Relaxed surfaces of Ce3SiGe2 (Cmcm)

Miller indices refer to the conventional cell with roughly a = 13.4 Å, b = 11.2 Å, c = 4.0 Å. A slab's termination, or an adsorbate's site, needn't be the most stable one. Unless it was free, the lattice is the bulk crystal's, which may come from another functional.

A (010) slab (12 Ce, 8 Ge and 4 Si atoms, net moment 0.1 μB), relaxed in RPBE:
24
Lattice="4.0417 0 0 0 13.379 0 0 0 24.3686" pbc="T T F"
Ce 3.031 2.146 7.89
Ce 3.031 6.689 7.861
Ce 3.031 11.233 7.89
Ge 1.01 4.431 8.437
Ge 1.01 8.948 8.437
Si 1.01 0 8.667
Si 3.031 0 10.196
Ge 3.031 4.442 10.242
Ge 3.031 8.937 10.242
Ce 1.01 2.193 10.947
Ce 1.01 6.689 10.937
Ce 1.01 11.186 10.947
Ce 3.031 0 13.431
Ce 3.031 4.497 13.421
Ce 3.031 8.882 13.421
Ge 1.01 2.247 14.127
Ge 1.01 11.132 14.127
Si 1.01 6.689 14.172
Si 3.031 6.689 15.702
Ge 3.031 2.259 15.932
Ge 3.031 11.12 15.932
Ce 1.01 0 16.508
Ce 1.01 4.543 16.478
Ce 1.01 8.836 16.478

A (010) slab with N added as an adsorbate (24 Ce, 16 Ge, 1 N and 8 Si atoms, net moment 0.5 μB), relaxed in RPBE with the first 24 atoms held:
49
Lattice="8.0834 0 0 0 13.379 0 0 0 24.3686" pbc="T T F"
Ce 3.031 2.146 6.64
Ce 7.073 2.146 6.64
Ce 3.031 6.689 6.611
Ce 7.073 6.689 6.611
Ce 3.031 11.233 6.64
Ce 7.073 11.233 6.64
Ge 1.01 4.431 7.187
Ge 5.052 4.431 7.187
Ge 1.01 8.948 7.187
Ge 5.052 8.948 7.187
Si 1.01 0 7.417
Si 5.052 0 7.417
Si 3.031 0 8.946
Si 7.073 0 8.946
Ge 3.031 4.442 8.992
Ge 7.073 4.442 8.992
Ge 3.031 8.937 8.992
Ge 7.073 8.937 8.992
Ce 1.01 2.193 9.697
Ce 5.052 2.193 9.697
Ce 1.01 6.689 9.687
Ce 5.052 6.689 9.687
Ce 1.01 11.186 9.697
Ce 5.052 11.186 9.697
Ce 3.031 8.932 12.093
Ce 3.031 0 12.207
Ce 3.031 4.473 12.159
Ce 7.073 4.474 12.159
Ce 7.073 8.93 12.162
Ce 7.073 13.372 12.208
Si 0.97 6.724 12.834
Si 5.092 6.724 12.834
Ge 1.004 2.243 12.91
Ge 5.058 2.243 12.91
Ge 1.007 11.132 12.937
Ge 5.055 11.132 12.937
Si 3.031 6.664 14.15
Si 7.073 6.707 14.406
Ge 3.031 2.275 14.718
Ge 7.073 2.29 14.729
Ge 3.031 11.102 14.71
Ge 7.073 11.064 14.723
Ce 1.036 4.619 15.215
Ce 5.026 4.619 15.215
Ce 1.003 0.004 15.288
Ce 5.059 0.004 15.288
Ce 1.169 8.668 15.279
Ce 4.893 8.668 15.278
N 3.03 7.299 15.826
